Relaxed structures from a DFT study of AlI2 adsorbed on Al/Co-terminated CoAl(110)

They can include metastable forms and reference structures, such as a clean host or a free molecule. Learned potentials proposed many of the starting structures, and made any amorphous part.

A slab (Al33Co32I2), relaxed in rev-vdW-DF2 with the first 32 atoms held:
67
Lattice="9.8332 0 0 -3.2777 9.2708 0 0 0 22.5" pbc="T T F"
Al 0 0 6
Co 2.458 0 6
Al 4.917 0 6
Co 7.375 0 6
Co -0.819 2.318 6
Al 1.639 2.318 6
Co 4.097 2.318 6
Al 6.555 2.318 6
Al -1.639 4.635 6
Co 0.819 4.635 6
Al 3.278 4.635 6
Co 5.736 4.635 6
Co -2.458 6.953 6
Al 0 6.953 6
Co 2.458 6.953 6
Al 4.917 6.953 6
Co 0.819 1.159 8.007
Al 3.278 1.159 8.007
Co 5.736 1.159 8.007
Al 8.194 1.159 8.007
Al 0 3.477 8.007
Co 2.458 3.477 8.007
Al 4.917 3.477 8.007
Co 7.375 3.477 8.007
Co -0.819 5.794 8.007
Al 1.639 5.794 8.007
Co 4.097 5.794 8.007
Al 6.555 5.794 8.007
Al -1.639 8.112 8.007
Co 0.819 8.112 8.007
Al 3.278 8.112 8.007
Co 5.736 8.112 8.007
Al 0.003 0.003 10.036
Co 7.379 0.005 9.996
Al 1.649 2.311 10.022
Co 4.099 2.324 10.005
Al 6.554 2.317 10.015
Co 9.013 2.313 9.996
Co 0.824 4.638 9.996
Al 3.276 4.631 10.035
Co 5.733 4.631 9.999
Al 8.184 4.643 10.014
Co 2.455 6.948 9.996
Co -2.455 6.957 9.999
Al 0.001 6.955 10.015
Al 4.907 6.96 10.01
Co -0.825 9.267 10.005
Al 1.649 9.264 10.018
Co 5.764 1.17 11.943
Co 4.079 5.812 11.94
Co 0.818 8.082 11.944
Co 5.713 8.123 11.94
Co 0.873 1.164 12.005
Co 2.472 3.425 12.005
Al -0.014 3.486 11.982
Co 7.378 3.49 11.981
Co -0.831 5.787 11.981
Al 3.356 1.104 12.075
Al 8.208 1.18 12.143
Al 1.623 5.774 12.143
Al 6.507 5.829 12.056
Al 3.266 8.12 12.137
Al 4.936 3.488 12.159
Al -1.644 8.09 12.159
Al -1.634 4.633 13.87
I 1.503 2.414 14.21
I 8.032 4.749 16.354

A slab (Al33Co32I2), relaxed in rev-vdW-DF2 with the first 32 atoms held:
67
Lattice="9.8332 0 0 -3.2777 9.2708 0 0 0 22.5" pbc="T T F"
Al 0 0 6
Co 2.458 0 6
Al 4.917 0 6
Co 7.375 0 6
Co -0.819 2.318 6
Al 1.639 2.318 6
Co 4.097 2.318 6
Al 6.555 2.318 6
Al -1.639 4.635 6
Co 0.819 4.635 6
Al 3.278 4.635 6
Co 5.736 4.635 6
Co -2.458 6.953 6
Al 0 6.953 6
Co 2.458 6.953 6
Al 4.917 6.953 6
Co 0.819 1.159 8.007
Al 3.278 1.159 8.007
Co 5.736 1.159 8.007
Al 8.194 1.159 8.007
Al 0 3.477 8.007
Co 2.458 3.477 8.007
Al 4.917 3.477 8.007
Co 7.375 3.477 8.007
Co -0.819 5.794 8.007
Al 1.639 5.794 8.007
Co 4.097 5.794 8.007
Al 6.555 5.794 8.007
Al -1.639 8.112 8.007
Co 0.819 8.112 8.007
Al 3.278 8.112 8.007
Co 5.736 8.112 8.007
Al 4.921 0.006 10.014
Co 7.364 0.012 10.011
Al 1.639 2.318 10.002
Co 4.112 2.311 10.01
Co 8.999 2.324 10.011
Co 0.801 4.643 10.001
Al 3.269 4.642 9.993
Co 5.747 4.624 10.01
Al 8.19 4.629 10.014
Co -2.447 6.939 10.001
Al -0.001 6.954 10.05
Co 2.446 6.968 10.001
Al 4.916 6.953 10.002
Al -3.269 9.265 9.993
Co -0.802 9.265 10.001
Al 6.555 2.318 10.057
Co 0.821 1.13 11.916
Co 2.455 3.507 11.916
Co 4.067 5.787 11.916
Co 5.764 8.12 11.916
Co -0.865 5.731 11.985
Co 0.864 8.177 11.985
Al 8.253 1.117 12.085
Al 3.205 1.219 12.085
Co 5.731 1.153 12.059
Al 0.072 3.417 12.086
Al 4.857 3.519 12.085
Co 7.379 3.483 12.06
Al 1.632 5.799 12.099
Al 6.474 5.843 12.085
Al -1.633 8.108 12.099
Al 3.357 8.064 12.086
Al 6.554 2.318 13.972
I -1.441 4.919 14.354
I 1.438 8.989 14.355

A slab (Al33Co32I2), relaxed in rev-vdW-DF2 with the first 32 atoms held:
67
Lattice="9.8332 0 0 -3.2777 9.2708 0 0 0 22.5" pbc="T T F"
Al 0 0 6
Co 2.458 0 6
Al 4.917 0 6
Co 7.375 0 6
Co -0.819 2.318 6
Al 1.639 2.318 6
Co 4.097 2.318 6
Al 6.555 2.318 6
Al -1.639 4.635 6
Co 0.819 4.635 6
Al 3.278 4.635 6
Co 5.736 4.635 6
Co -2.458 6.953 6
Al 0 6.953 6
Co 2.458 6.953 6
Al 4.917 6.953 6
Co 0.819 1.159 8.007
Al 3.278 1.159 8.007
Co 5.736 1.159 8.007
Al 8.194 1.159 8.007
Al 0 3.477 8.007
Co 2.458 3.477 8.007
Al 4.917 3.477 8.007
Co 7.375 3.477 8.007
Co -0.819 5.794 8.007
Al 1.639 5.794 8.007
Co 4.097 5.794 8.007
Al 6.555 5.794 8.007
Al -1.639 8.112 8.007
Co 0.819 8.112 8.007
Al 3.278 8.112 8.007
Co 5.736 8.112 8.007
Al 4.927 0.015 10.009
Co 7.375 0.001 9.999
Al 9.831 0.003 10.012
Al 1.64 2.314 10.013
Co 4.098 2.318 9.999
Al 6.554 2.315 10.022
Co 9.008 2.32 9.993
Co 0.807 4.641 10.01
Al 3.281 4.634 10.012
Co 5.741 4.631 9.993
Al 8.193 4.633 10.037
Co -2.449 6.944 10.01
Al -0.009 6.941 10.038
Co 2.451 6.963 9.995
Al 4.913 6.953 10.013
Co -0.807 9.267 9.995
Co 0.811 1.164 11.933
Co 5.737 1.16 11.95
Co 2.459 3.472 11.933
Co 7.363 3.46 11.946
Co 4.105 5.788 11.933
Co 5.732 8.111 11.933
Co 0.83 8.126 11.954
Al 8.194 1.148 12.146
Al 3.264 1.153 12.141
Al 0.016 3.454 12.103
Al 4.907 3.473 12.146
Co -0.833 5.775 12.054
Al 1.675 5.795 12.085
Al 6.529 5.802 12.103
Al -1.649 8.146 12.085
Al 3.277 8.097 12.141
Al 0.653 7.87 14.156
I -0.889 5.7 14.713
I 1.368 8.857 16.34

A slab (Al33Co32I2), relaxed in rev-vdW-DF2 with the first 32 atoms held:
67
Lattice="9.8332 0 0 -3.2777 9.2708 0 0 0 22.5" pbc="T T F"
Al 0 0 6
Co 2.458 0 6
Al 4.917 0 6
Co 7.375 0 6
Co -0.819 2.318 6
Al 1.639 2.318 6
Co 4.097 2.318 6
Al 6.555 2.318 6
Al -1.639 4.635 6
Co 0.819 4.635 6
Al 3.278 4.635 6
Co 5.736 4.635 6
Co -2.458 6.953 6
Al 0 6.953 6
Co 2.458 6.953 6
Al 4.917 6.953 6
Co 0.819 1.159 8.007
Al 3.278 1.159 8.007
Co 5.736 1.159 8.007
Al 8.194 1.159 8.007
Al 0 3.477 8.007
Co 2.458 3.477 8.007
Al 4.917 3.477 8.007
Co 7.375 3.477 8.007
Co -0.819 5.794 8.007
Al 1.639 5.794 8.007
Co 4.097 5.794 8.007
Al 6.555 5.794 8.007
Al -1.639 8.112 8.007
Co 0.819 8.112 8.007
Al 3.278 8.112 8.007
Co 5.736 8.112 8.007
Co 7.365 0.007 9.996
Al 1.644 2.32 10.011
Co 4.107 2.31 9.996
Co 9.002 2.321 10.012
Co 0.81 4.642 9.98
Al 3.277 4.63 10.011
Co 5.743 4.625 10.012
Al 8.173 4.606 10.007
Co -2.449 6.947 9.98
Al 0.021 6.983 10.007
Co 2.452 6.963 10.012
Al 4.917 6.958 10.011
Co -0.807 9.268 10.012
Al 6.551 9.269 10.011
Al 6.557 2.32 10.052
Al 1.637 9.268 10.052
Co 0.82 1.159 11.926
Co 2.474 3.466 11.937
Co -0.819 5.794 11.857
Co 4.098 5.794 11.926
Co 5.721 8.122 11.937
Co 5.736 1.159 11.967
Al 8.21 1.15 12.119
Al 3.262 1.168 12.119
Al 0.047 3.479 12.087
Al 4.903 3.488 12.119
Co 7.387 3.493 12.088
Al 1.652 5.75 12.087
Al 6.543 5.838 12.088
Al -1.685 8.109 12.088
Co 0.808 8.095 12.088
Al 3.292 8.1 12.119
Al -0.818 5.791 14.038
I 7.525 3.688 14.834
I 0.669 7.898 14.833

A slab (Al33Co32I2), relaxed in rev-vdW-DF2 with the first 32 atoms held:
67
Lattice="9.8332 0 0 -3.2777 9.2708 0 0 0 22.5" pbc="T T F"
Al 0 0 6
Co 2.458 0 6
Al 4.917 0 6
Co 7.375 0 6
Co -0.819 2.318 6
Al 1.639 2.318 6
Co 4.097 2.318 6
Al 6.555 2.318 6
Al -1.639 4.635 6
Co 0.819 4.635 6
Al 3.278 4.635 6
Co 5.736 4.635 6
Co -2.458 6.953 6
Al 0 6.953 6
Co 2.458 6.953 6
Al 4.917 6.953 6
Co 0.819 1.159 8.007
Al 3.278 1.159 8.007
Co 5.736 1.159 8.007
Al 8.194 1.159 8.007
Al 0 3.477 8.007
Co 2.458 3.477 8.007
Al 4.917 3.477 8.007
Co 7.375 3.477 8.007
Co -0.819 5.794 8.007
Al 1.639 5.794 8.007
Co 4.097 5.794 8.007
Al 6.555 5.794 8.007
Al -1.639 8.112 8.007
Co 0.819 8.112 8.007
Al 3.278 8.112 8.007
Co 5.736 8.112 8.007
Al 4.924 0.01 10.045
Co 7.365 0.003 10.011
Al 1.625 2.323 10.005
Co 4.103 2.309 10.011
Al 6.545 2.303 10.046
Co 8.998 2.323 9.996
Al -1.633 4.643 10.008
Co 0.812 4.641 9.999
Al 3.27 4.642 10.002
Co 5.746 4.623 9.995
Co -2.451 6.948 9.999
Al 4.926 6.942 10.005
Al 0.002 6.957 10.037
Co 2.447 6.968 9.999
Al -3.269 9.266 10.002
Co -0.802 9.265 9.999
Co 0.823 1.15 11.916
Co 2.43 3.496 11.927
Co 4.087 5.795 11.916
Co 5.763 8.092 11.927
Co 7.38 3.484 11.959
Co -0.832 5.777 11.951
Co 0.847 8.151 12.007
Al 8.25 1.125 12.071
Al 3.208 1.215 12.083
Al 4.865 3.518 12.07
Al 1.641 5.798 12.119
Al -1.637 8.116 12.119
Al 3.353 8.065 12.083
Co 5.741 1.167 12.155
Al -0.012 3.452 12.159
Al 6.536 5.775 12.159
Al 6.772 2.626 13.931
I 1.54 9.131 14.274
I 6.814 2.694 16.42

A slab (Al33Co32I2), relaxed in rev-vdW-DF2 with the first 32 atoms held:
67
Lattice="9.8332 0 0 -3.2777 9.2708 0 0 0 22.5" pbc="T T F"
Al 0 0 6
Co 2.458 0 6
Al 4.917 0 6
Co 7.375 0 6
Co -0.819 2.318 6
Al 1.639 2.318 6
Co 4.097 2.318 6
Al 6.555 2.318 6
Al -1.639 4.635 6
Co 0.819 4.635 6
Al 3.278 4.635 6
Co 5.736 4.635 6
Co -2.458 6.953 6
Al 0 6.953 6
Co 2.458 6.953 6
Al 4.917 6.953 6
Co 0.819 1.159 8.007
Al 3.278 1.159 8.007
Co 5.736 1.159 8.007
Al 8.194 1.159 8.007
Al 0 3.477 8.007
Co 2.458 3.477 8.007
Al 4.917 3.477 8.007
Co 7.375 3.477 8.007
Co -0.819 5.794 8.007
Al 1.639 5.794 8.007
Co 4.097 5.794 8.007
Al 6.555 5.794 8.007
Al -1.639 8.112 8.007
Co 0.819 8.112 8.007
Al 3.278 8.112 8.007
Co 5.736 8.112 8.007
Al 4.922 0.008 10.009
Co 7.367 0.005 9.999
Al 9.826 0.007 10.002
Al 1.649 2.307 10.005
Co 4.104 2.312 9.999
Al 6.558 2.321 10.037
Co 9.003 2.333 9.999
Al -1.632 4.645 10.045
Co 0.81 4.638 10.011
Al 3.287 4.631 10.002
Co 5.754 4.63 9.999
Co -2.453 6.945 10.011
Al -0.011 6.938 10.046
Co 2.443 6.958 9.995
Al 4.903 6.958 10.005
Co -0.81 9.258 9.995
Co 0.809 1.158 11.916
Co 2.486 3.457 11.927
Co 4.1 5.785 11.916
Co 5.709 8.132 11.927
Co 5.724 1.141 11.952
Co 7.403 3.516 12.007
Co 0.824 8.119 11.958
Al 8.196 1.163 12.119
Al 0.076 3.43 12.083
Al 4.92 3.48 12.119
Al 1.694 5.76 12.07
Al 6.486 5.85 12.083
Al -1.69 8.153 12.07
Al 3.258 1.139 12.159
Co -0.814 5.801 12.155
Al 3.266 8.088 12.158
Al 0.218 7.261 13.93
I 8.095 4.496 14.274
I 0.261 7.319 16.419
